Relaxed structures from a DFT study of a vacancy of O next to interstitial H in BeO (P63mc)

They can include metastable forms and reference structures, such as a clean host or a free molecule. Learned potentials proposed many of the starting structures, and made any amorphous part.

A periodic cell (Be112HO111, charge -1), relaxed in HSE06:
224
Lattice="-1.3421 -11.6232 4.3575 -9.3949 -6.9739 -4.3575 9.3949 2.3246 -8.7149" pbc="T T T"
O 0.004 -7.752 -11.407
O -1.343 -5.422 -11.408
O 1.355 -5.419 -11.405
O 2.68 -3.1 -11.425
Be 0.003 -6.197 -10.894
Be 1.342 -3.874 -10.892
O -1.345 -13.175 -9.249
O 0.002 -10.85 -9.244
O -1.343 -8.525 -9.241
O 1.345 -8.526 -9.242
O -2.687 -6.2 -9.243
O 0.001 -6.2 -9.243
O 2.687 -6.202 -9.243
O 1.341 -3.873 -9.244
O 4.024 -3.875 -9.247
O 5.363 -1.549 -9.249
Be -1.348 -14.735 -8.73
Be -0.003 -12.401 -8.717
Be -1.34 -10.075 -8.714
Be 1.349 -10.077 -8.71
Be 2.69 -7.754 -8.709
Be -2.686 -7.749 -8.713
Be 0.002 -7.75 -8.713
Be -4.03 -5.426 -8.716
Be -1.343 -5.425 -8.716
Be 1.343 -5.427 -8.716
Be 4.029 -5.425 -8.714
Be 2.685 -3.098 -8.716
Be 5.37 -3.095 -8.719
Be 6.706 -0.763 -8.702
Be 8.052 1.543 -8.713
O -1.345 -14.726 -7.072
O -2.685 -12.399 -7.07
O -0.008 -12.399 -7.069
O 2.66 -12.402 -7.072
O -4.019 -10.075 -7.068
O -1.341 -10.074 -7.067
O 1.341 -10.074 -7.066
O 4.029 -10.077 -7.062
O -5.369 -7.751 -7.067
O 2.686 -7.751 -7.066
O -2.684 -7.749 -7.067
O 0 -7.749 -7.066
O 5.366 -7.742 -7.074
O -4.029 -5.428 -7.074
O -1.343 -5.425 -7.072
O 1.344 -5.428 -7.074
O 4.028 -5.423 -7.069
O 6.71 -5.423 -7.07
O 0.001 -3.097 -7.072
O 2.688 -3.097 -7.074
O 5.369 -3.099 -7.068
O 8.053 -3.105 -7.058
O 4.023 -0.774 -7.065
O 6.705 -0.778 -7.05
Be -2.685 -15.5 -6.536
Be -4.026 -13.178 -6.541
Be -1.345 -13.177 -6.54
Be 1.335 -13.172 -6.537
Be -5.362 -10.849 -6.537
Be -2.682 -10.849 -6.537
Be 0.003 -10.849 -6.537
Be 2.705 -10.848 -6.536
Be -4.029 -8.523 -6.536
Be -1.341 -8.522 -6.535
Be 1.346 -8.526 -6.535
Be 4.041 -8.548 -6.538
Be -5.375 -6.202 -6.538
Be -2.685 -6.196 -6.534
Be -0.001 -6.197 -6.534
Be 2.688 -6.204 -6.538
Be 5.372 -6.207 -6.538
Be -1.343 -3.874 -6.538
Be 1.348 -3.877 -6.546
Be 4.029 -3.875 -6.538
Be 6.711 -3.876 -6.536
Be 8.052 -1.552 -6.534
Be 2.679 -1.549 -6.532
Be 5.365 -1.55 -6.532
Be 6.705 0.778 -6.537
O -5.37 -15.496 -4.887
O -2.685 -15.496 -4.888
O -6.709 -13.173 -4.89
O -4.026 -13.174 -4.893
O -1.344 -13.173 -4.893
O 1.337 -13.173 -4.889
O -5.365 -10.85 -4.89
O -2.684 -10.848 -4.892
O -0.005 -10.848 -4.89
O 2.67 -10.848 -4.884
O -6.7 -8.526 -4.885
O -4.022 -8.523 -4.89
O -1.342 -8.521 -4.89
O 1.339 -8.522 -4.888
O 4.019 -8.519 -4.886
O 6.71 -8.536 -4.911
O -5.372 -6.202 -4.892
O -2.685 -6.196 -4.89
O 0 -6.196 -4.89
O 2.688 -6.201 -4.893
O 5.371 -6.202 -4.891
O -1.343 -3.875 -4.909
O 1.361 -3.884 -4.919
O 4.033 -3.877 -4.892
O 6.712 -3.876 -4.888
O 2.68 -1.552 -4.888
O 5.365 -1.551 -4.885
O 5.321 -10.825 -4.816
Be -6.714 -14.721 -4.358
Be -4.027 -14.721 -4.356
Be -1.343 -14.721 -4.356
Be -5.368 -12.398 -4.357
Be -2.685 -12.398 -4.359
Be -0.003 -12.398 -4.356
Be 2.684 -12.396 -4.359
Be -6.712 -10.073 -4.359
Be -4.027 -10.072 -4.358
Be -1.343 -10.071 -4.357
Be 1.337 -10.074 -4.357
Be -5.367 -7.751 -4.358
Be 5.373 -7.761 -4.372
Be -2.683 -7.742 -4.355
Be -0.001 -7.742 -4.355
Be 2.685 -7.748 -4.359
Be -4.031 -5.424 -4.361
Be 1.346 -5.423 -4.361
Be 4.029 -5.428 -4.36
Be 6.71 -5.429 -4.36
Be 0.016 -3.105 -4.381
Be 2.686 -3.101 -4.36
Be 5.37 -3.101 -4.356
Be 4.017 -0.778 -4.352
Be 4.009 -10.066 -4.344
Be -8.037 -7.742 -4.345
Be -1.342 -5.407 -4.336
Be 1.323 -0.78 -4.329
O -2.779 -3.155 -2.791
O 0.093 -3.155 -2.791
O -8.056 -17.048 -2.711
O -6.717 -14.721 -2.717
O -4.029 -14.72 -2.715
O -8.052 -12.399 -2.709
O -5.367 -12.398 -2.712
O -2.685 -12.395 -2.719
O -0.003 -12.397 -2.712
O -6.71 -10.076 -2.708
O -4.028 -10.072 -2.715
O -1.342 -10.07 -2.715
O 1.335 -10.072 -2.709
O 4.011 -10.068 -2.69
O -5.368 -7.753 -2.71
O 2.684 -7.751 -2.71
O 5.369 -7.752 -2.715
O -2.683 -7.745 -2.711
O -0.001 -7.744 -2.711
O -4.043 -5.44 -2.715
O -1.342 -5.409 -2.706
O 1.358 -5.439 -2.716
O 4.032 -5.428 -2.713
O 2.708 -3.105 -2.715
O 1.338 -0.778 -2.704
Be -8.058 -15.502 -2.181
Be -5.376 -15.5 -2.189
Be -9.394 -13.175 -2.177
Be -6.708 -13.173 -2.175
Be -4.021 -13.167 -2.17
Be -1.349 -13.167 -2.17
Be -8.051 -10.85 -2.173
Be -5.367 -10.85 -2.175
Be -2.685 -10.847 -2.181
Be -0.004 -10.849 -2.174
Be 2.677 -10.847 -2.172
Be -6.707 -8.526 -2.173
Be -4.023 -8.52 -2.179
Be -1.343 -8.518 -2.179
Be 1.337 -8.52 -2.179
Be 4.024 -8.524 -2.176
Be -5.371 -6.204 -2.18
Be -2.673 -6.177 -2.183
Be -0.012 -6.177 -2.183
Be 2.686 -6.204 -2.18
Be -4.049 -3.884 -2.196
Be 1.364 -3.884 -2.195
Be -1.343 -3.699 -2.157
Be -0.176 -1.603 -2.16
Be 2.662 -1.551 -2.179
H -1.343 -2.185 -1.756
O -5.389 -15.507 -0.561
O -9.39 -17.817 -0.529
O -8.058 -15.497 -0.535
O -6.707 -13.174 -0.531
O -4.019 -13.166 -0.534
O -1.35 -13.166 -0.534
O 2.678 -10.851 -0.528
O -5.367 -10.849 -0.533
O -2.685 -10.832 -0.549
O -0.003 -10.848 -0.533
O -4.027 -8.521 -0.534
O -1.342 -8.52 -0.534
O 1.341 -8.524 -0.533
O -2.686 -6.198 -0.531
O 0.002 -6.199 -0.53
O -1.343 -3.887 -0.487
O 1.346 -3.875 -0.534
O 0.046 -1.527 -0.458
Be -8.056 -17.047 -0.003
Be -6.714 -14.723 -0.003
Be -4.043 -14.728 -0.023
Be -5.351 -12.404 0.028
Be -4.025 -10.077 0.002
Be -1.344 -10.075 0.002
Be 1.335 -10.076 0.004
Be -2.685 -7.746 -0.003
Be -0.002 -7.745 -0.002
Be -1.342 -5.422 0.001
Be 1.341 -5.42 -0.002
Be 0.004 -3.088 0.013
Be -2.685 -12.364 0.068
O -1.341 -10.067 1.641
O -0.002 -7.748 1.646
Be -2.685 -10.914 2.11
Be -3.852 -13.227 2.197
Be -0.015 -10.872 2.176
Be -1.346 -8.53 2.176

A periodic cell (Be112HO111, charge -3), relaxed in HSE06:
224
Lattice="-1.3421 -11.6232 4.3575 -9.3949 -6.9739 -4.3575 9.3949 2.3246 -8.7149" pbc="T T T"
O 1.331 -5.417 -11.455
O -0.002 -7.739 -11.441
O -1.35 -5.423 -11.428
O 2.685 -3.094 -11.432
Be -0.005 -6.195 -10.897
Be 1.342 -3.875 -10.896
O 1.341 -8.516 -9.29
O 0.001 -6.205 -9.259
O 2.687 -6.147 -9.347
O 1.343 -3.874 -9.257
O 4.032 -3.849 -9.275
O -1.342 -13.174 -9.246
O -0.005 -10.845 -9.248
O -1.337 -8.525 -9.244
O -2.671 -6.211 -9.227
O 5.366 -1.537 -9.248
Be -1.344 -14.724 -8.719
Be -0.006 -12.393 -8.716
Be -1.343 -10.072 -8.713
Be 1.346 -10.039 -8.707
Be -2.676 -7.751 -8.708
Be 0.035 -7.754 -8.699
Be 2.756 -7.688 -8.736
Be -1.332 -5.433 -8.702
Be 1.36 -5.444 -8.718
Be 4.033 -5.427 -8.73
Be 0.001 -3.118 -8.708
Be 2.687 -3.109 -8.719
Be 5.366 -3.093 -8.715
Be 6.709 -0.762 -8.719
O -1.335 -14.729 -7.069
O -2.683 -12.396 -7.069
O -0.013 -12.412 -7.068
O 2.677 -12.382 -7.066
O -4.032 -10.079 -7.072
O -1.359 -10.081 -7.065
O 1.282 -10.111 -7.073
O 3.97 -10.006 -7.102
O -5.369 -7.76 -7.065
O -2.69 -7.758 -7.064
O -0.024 -7.768 -7.06
O 1.344 -5.459 -7.103
O -1.335 -5.435 -7.057
O 6.748 -5.378 -7.071
O 4.081 -5.346 -7.137
O 0.012 -3.117 -7.064
O 2.682 -3.105 -7.075
O 5.379 -3.075 -7.072
O 8.061 -3.081 -7.067
O 4.016 -0.793 -7.06
O 6.719 -0.777 -7.067
O -4.015 -5.445 -7.034
Be 3.299 -8.359 -6.895
Be 2.789 -6.548 -6.736
Be 5.323 -6.265 -6.583
Be -2.694 -15.497 -6.519
Be -4.035 -13.183 -6.527
Be -1.352 -13.184 -6.54
Be 1.342 -13.162 -6.538
Be -5.374 -10.872 -6.549
Be -2.691 -10.858 -6.542
Be -0.019 -10.862 -6.528
Be 2.665 -10.777 -6.53
Be -4.027 -8.532 -6.543
Be -1.342 -8.528 -6.526
Be -5.352 -6.202 -6.532
Be -2.674 -6.204 -6.529
Be 0.042 -6.229 -6.533
Be -1.333 -3.885 -6.53
Be 1.367 -3.94 -6.542
Be 4.032 -3.891 -6.549
Be 6.713 -3.87 -6.541
Be 2.681 -1.569 -6.535
Be 5.371 -1.547 -6.536
Be 8.059 -1.543 -6.532
Be 6.705 0.775 -6.509
Be 1.335 -8.552 -6.442
H 3.867 -7.347 -6.244
Be 2.705 -7.826 -5.014
O -2.673 -15.511 -4.875
O -4.026 -13.175 -4.881
O -1.349 -13.19 -4.89
O 1.335 -13.177 -4.89
O -6.717 -13.147 -4.856
O -2.689 -10.858 -4.897
O -0.026 -10.883 -4.879
O 2.663 -10.858 -4.877
O -5.369 -10.846 -4.902
O 5.36 -10.843 -4.902
O -6.714 -8.522 -4.904
O -4.034 -8.522 -4.904
O -1.381 -8.53 -4.881
O 6.727 -8.525 -4.9
O -5.366 -6.195 -4.888
O -2.686 -6.198 -4.881
O -0.015 -6.211 -4.875
O 5.372 -6.203 -4.897
O -1.343 -3.876 -4.88
O 1.338 -3.887 -4.89
O 4.027 -3.879 -4.893
O 6.71 -3.87 -4.889
O 2.685 -1.563 -4.887
O 5.371 -1.552 -4.886
O 1.197 -8.595 -4.783
O 2.655 -6.187 -4.841
O -5.354 -15.512 -4.738
Be -6.684 -14.741 -4.395
Be -4.05 -14.747 -4.354
Be -5.373 -12.409 -4.363
Be -2.692 -12.413 -4.361
Be -0.012 -12.414 -4.354
Be 2.673 -12.396 -4.353
Be -6.713 -10.076 -4.375
Be -4.025 -10.075 -4.377
Be -1.346 -10.077 -4.357
Be 6.696 -10.06 -4.366
O 4.031 -8.564 -4.434
Be -8.061 -7.745 -4.371
Be -5.37 -7.744 -4.373
Be -2.693 -7.748 -4.357
Be 5.385 -7.74 -4.362
Be 1.359 -5.469 -4.352
Be 3.988 -5.475 -4.379
Be -4.023 -5.41 -4.361
Be -1.335 -5.427 -4.353
Be 6.693 -5.432 -4.371
Be 0.007 -3.112 -4.363
Be 2.683 -3.126 -4.369
Be 5.36 -3.113 -4.365
Be 1.344 -0.785 -4.359
Be 4.028 -0.781 -4.354
Be -5.36 -17.021 -4.349
Be 1.315 -10.084 -4.311
Be 4.011 -10.121 -4.323
Be -0.026 -7.757 -4.306
O -4.008 -10.065 -2.753
Be 3.964 -8.502 -2.756
O -8.024 -17.052 -2.694
O -6.717 -14.713 -2.686
O -4.002 -14.719 -2.68
O -8.055 -12.388 -2.712
O -5.36 -12.406 -2.729
O -2.675 -12.407 -2.721
O -0.004 -12.412 -2.706
O 4.019 -10.165 -2.667
O -6.707 -10.068 -2.749
O -1.335 -10.072 -2.716
O 1.337 -10.101 -2.669
O -5.363 -7.735 -2.748
O -2.688 -7.737 -2.718
O -0.034 -7.738 -2.665
O 5.429 -7.719 -2.688
O -4.025 -5.406 -2.716
O -1.353 -5.408 -2.704
O 1.321 -5.417 -2.688
O 4.028 -5.432 -2.702
O -2.699 -3.064 -2.713
O -0.005 -3.096 -2.714
O 2.68 -3.109 -2.716
O 1.35 -0.784 -2.712
O 2.638 -7.743 -2.509
Be -8.043 -15.487 -2.178
Be -5.366 -15.493 -2.199
Be -9.392 -13.164 -2.175
Be -6.71 -13.169 -2.182
Be -4.022 -13.174 -2.176
Be -1.339 -13.193 -2.179
Be -2.673 -10.853 -2.195
Be 0.002 -10.856 -2.165
Be -8.047 -10.839 -2.185
Be -5.349 -10.849 -2.223
Be -6.709 -8.511 -2.222
Be -4.025 -8.517 -2.196
Be -1.349 -8.521 -2.162
Be 1.354 -8.516 -2.151
Be -5.365 -6.189 -2.188
Be -2.687 -6.189 -2.177
Be -0.004 -6.195 -2.163
Be 2.675 -6.236 -2.172
Be -1.358 -3.852 -2.185
Be 1.333 -3.886 -2.183
Be -4.034 -3.845 -2.182
Be 2.683 -1.563 -2.188
Be -0.011 -1.546 -2.189
Be 2.681 -10.859 -2.142
O -5.311 -10.853 -0.643
O -2.642 -10.867 -0.585
O -4.017 -8.498 -0.587
O -9.383 -17.822 -0.531
O -8.054 -15.492 -0.524
O -5.37 -15.488 -0.529
O -6.715 -13.159 -0.54
O -4.023 -13.166 -0.534
O -1.337 -13.186 -0.535
O 0.007 -10.864 -0.525
O 2.683 -10.863 -0.502
O -1.35 -8.527 -0.521
O 1.313 -8.542 -0.481
O -2.683 -6.185 -0.536
O -0.007 -6.193 -0.516
O -1.347 -3.865 -0.537
O 1.333 -3.866 -0.537
O -0.007 -1.545 -0.543
Be -8.05 -17.04 0
Be -6.71 -14.698 0.002
Be -4.031 -14.705 -0.001
Be -2.683 -12.387 -0.011
Be -5.375 -12.344 -0.011
Be -3.998 -10.059 -0.005
Be -1.338 -10.08 0.008
Be 1.346 -10.076 0.016
Be -2.694 -7.75 0.016
Be -0.003 -7.753 0.016
Be -1.344 -5.418 0.004
Be 1.345 -5.423 0.005
Be -0.005 -3.092 -0.007
O -3.725 -9.983 1.508
O -2.674 -12.394 1.632
O -1.247 -10.073 1.647
O 0.008 -7.737 1.661
Be -2.64 -10.822 2.146
Be -4.073 -13.081 2.16
Be 0.034 -10.848 2.181
Be -1.344 -8.518 2.17

A periodic cell (Be112HO111, charge -1), relaxed in DD-r2SCAN (33.8% exact exchange):
224
Lattice="-1.3347 -11.5586 4.3327 -9.3427 -6.9352 -4.3327 9.3427 2.3117 -8.6653" pbc="T T T"
O 2.665 -3.082 -11.36
O 0.004 -7.709 -11.342
O -1.336 -5.391 -11.343
O 1.347 -5.389 -11.34
Be 0.003 -6.162 -10.831
Be 1.334 -3.852 -10.83
O -1.338 -13.101 -9.196
O 0.001 -10.789 -9.191
O -1.335 -8.477 -9.188
O 1.337 -8.478 -9.189
O -2.672 -6.165 -9.19
O 0.001 -6.165 -9.19
O 2.672 -6.167 -9.19
O 1.333 -3.851 -9.191
O 4.001 -3.853 -9.194
O 5.332 -1.541 -9.195
Be -1.341 -14.653 -8.68
Be -0.003 -12.332 -8.667
Be -1.333 -10.018 -8.664
Be 1.341 -10.02 -8.66
Be -2.672 -7.705 -8.663
Be 0.002 -7.706 -8.663
Be 2.675 -7.711 -8.659
Be -4.008 -5.396 -8.666
Be -1.336 -5.395 -8.666
Be 1.336 -5.396 -8.666
Be 4.006 -5.394 -8.664
Be 2.67 -3.08 -8.666
Be 5.34 -3.078 -8.669
Be 6.668 -0.759 -8.651
Be 8.007 1.534 -8.661
O -1.338 -14.644 -7.032
O -2.67 -12.33 -7.029
O -0.008 -12.33 -7.029
O 2.644 -12.333 -7.031
O -3.997 -10.018 -7.027
O -1.334 -10.017 -7.027
O 1.334 -10.018 -7.025
O 4.007 -10.021 -7.021
O -5.34 -7.708 -7.026
O -2.67 -7.705 -7.026
O 0 -7.706 -7.026
O 2.67 -7.708 -7.026
O 5.335 -7.697 -7.034
O -4.007 -5.398 -7.033
O -1.335 -5.395 -7.032
O 1.336 -5.398 -7.033
O 4.005 -5.393 -7.028
O 6.672 -5.391 -7.029
O 0.001 -3.08 -7.032
O 2.673 -3.08 -7.033
O 5.339 -3.081 -7.027
O 8.008 -3.087 -7.018
O 4 -0.77 -7.024
O 6.668 -0.774 -7.009
Be -2.671 -15.414 -6.499
Be -4.003 -13.104 -6.503
Be -1.338 -13.104 -6.503
Be 1.327 -13.099 -6.5
Be -5.332 -10.789 -6.5
Be -2.667 -10.789 -6.499
Be 0.003 -10.788 -6.499
Be 2.69 -10.788 -6.498
Be -4.007 -8.475 -6.498
Be -1.334 -8.475 -6.498
Be 1.339 -8.478 -6.497
Be 4.018 -8.499 -6.501
Be -5.346 -6.168 -6.5
Be -2.67 -6.162 -6.496
Be -0.001 -6.162 -6.496
Be 2.673 -6.17 -6.501
Be 5.342 -6.171 -6.501
Be -1.336 -3.852 -6.5
Be 1.34 -3.855 -6.509
Be 4.006 -3.853 -6.5
Be 6.674 -3.854 -6.499
Be 2.664 -1.54 -6.494
Be 5.335 -1.541 -6.494
Be 8.007 -1.543 -6.496
Be 6.668 0.773 -6.499
O -5.34 -15.409 -4.859
O -2.67 -15.41 -4.86
O -6.671 -13.1 -4.862
O -4.004 -13.1 -4.865
O -1.337 -13.1 -4.865
O 1.329 -13.099 -4.861
O -5.335 -10.79 -4.862
O -2.669 -10.787 -4.864
O -0.005 -10.788 -4.862
O 2.655 -10.787 -4.855
O -6.662 -8.478 -4.856
O -4 -8.475 -4.862
O -1.335 -8.474 -4.862
O 1.331 -8.474 -4.859
O 3.997 -8.471 -4.858
O 6.672 -8.488 -4.882
O -5.342 -6.168 -4.864
O -2.67 -6.161 -4.862
O 0 -6.161 -4.862
O 2.673 -6.166 -4.865
O 5.341 -6.167 -4.863
O -1.335 -3.853 -4.881
O 1.354 -3.862 -4.891
O 4.01 -3.855 -4.864
O 6.674 -3.854 -4.86
O 2.665 -1.543 -4.86
O 5.335 -1.542 -4.856
O 5.291 -10.766 -4.787
Be 0.016 -3.088 -4.356
Be -6.677 -14.639 -4.333
Be -4.005 -14.639 -4.331
Be -1.336 -14.639 -4.331
Be -5.338 -12.329 -4.332
Be -2.67 -12.329 -4.334
Be -0.003 -12.329 -4.331
Be 2.668 -12.326 -4.333
Be -6.675 -10.017 -4.334
Be -4.004 -10.016 -4.332
Be -1.335 -10.014 -4.332
Be 1.33 -10.017 -4.331
Be 3.987 -10.01 -4.32
Be -7.993 -7.699 -4.32
Be -5.338 -7.708 -4.333
Be -2.668 -7.699 -4.33
Be -0.001 -7.698 -4.33
Be 2.67 -7.705 -4.334
Be 5.343 -7.718 -4.347
Be -4.009 -5.393 -4.335
Be -1.335 -5.376 -4.311
Be 1.338 -5.393 -4.336
Be 4.007 -5.398 -4.335
Be 6.673 -5.398 -4.335
Be 2.672 -3.084 -4.335
Be 5.34 -3.083 -4.331
Be 1.316 -0.776 -4.305
Be 3.995 -0.773 -4.327
O -2.765 -3.139 -2.775
O 0.094 -3.139 -2.775
O -8.011 -16.953 -2.695
O -6.679 -14.639 -2.701
O -4.007 -14.638 -2.699
O -8.007 -12.329 -2.693
O -5.338 -12.329 -2.697
O -2.67 -12.326 -2.703
O -0.003 -12.328 -2.696
O -6.673 -10.019 -2.692
O -4.006 -10.015 -2.699
O -1.335 -10.013 -2.7
O 1.328 -10.016 -2.693
O 3.988 -10.012 -2.674
O -5.339 -7.71 -2.694
O -2.669 -7.702 -2.696
O -0.002 -7.701 -2.695
O 2.669 -7.708 -2.694
O 5.339 -7.709 -2.699
O -4.021 -5.41 -2.7
O -1.335 -5.378 -2.69
O 1.351 -5.409 -2.7
O 4.01 -5.398 -2.697
O 2.694 -3.088 -2.699
O 1.331 -0.774 -2.688
Be -8.014 -15.415 -2.168
Be -5.347 -15.414 -2.176
Be -9.342 -13.101 -2.165
Be -6.671 -13.099 -2.162
Be -3.999 -13.094 -2.157
Be -1.342 -13.094 -2.157
Be -8.006 -10.79 -2.16
Be -5.338 -10.79 -2.162
Be -2.67 -10.786 -2.169
Be -0.005 -10.788 -2.161
Be 2.661 -10.787 -2.16
Be -6.67 -8.479 -2.16
Be -4.001 -8.472 -2.166
Be -1.335 -8.47 -2.167
Be 1.33 -8.472 -2.166
Be 4.002 -8.476 -2.164
Be -5.342 -6.17 -2.168
Be 2.671 -6.169 -2.168
Be -2.659 -6.142 -2.17
Be -0.012 -6.142 -2.17
Be -4.028 -3.863 -2.182
Be 1.357 -3.863 -2.182
Be 2.647 -1.543 -2.166
Be -1.335 -3.681 -2.146
Be -0.171 -1.596 -2.147
H -1.336 -2.167 -1.757
O -5.359 -15.421 -0.558
O -9.338 -17.718 -0.526
O -8.014 -15.411 -0.532
O -6.671 -13.101 -0.528
O -3.998 -13.093 -0.531
O -1.343 -13.093 -0.531
O -5.338 -10.788 -0.529
O -2.67 -10.769 -0.547
O -0.003 -10.788 -0.529
O 2.663 -10.79 -0.524
O -4.005 -8.472 -0.531
O -1.334 -8.471 -0.531
O 1.333 -8.476 -0.529
O -2.672 -6.163 -0.527
O 0.002 -6.163 -0.527
O -1.336 -3.864 -0.485
O 1.339 -3.854 -0.53
O 0.046 -1.519 -0.455
Be -8.012 -16.952 -0.002
Be -6.677 -14.642 -0.002
Be -4.022 -14.647 -0.023
Be -5.321 -12.335 0.028
Be -4.003 -10.019 0.002
Be -1.337 -10.018 0.001
Be 1.327 -10.02 0.005
Be -2.67 -7.702 -0.003
Be -0.002 -7.702 -0.001
Be -1.335 -5.39 0
Be 1.333 -5.39 -0.002
Be 0.004 -3.071 0.014
Be -2.67 -12.293 0.067
O -1.333 -10.008 1.631
O -0.002 -7.704 1.637
Be -2.67 -10.851 2.097
Be -3.835 -13.154 2.186
Be -0.015 -10.81 2.164
Be -1.339 -8.482 2.164
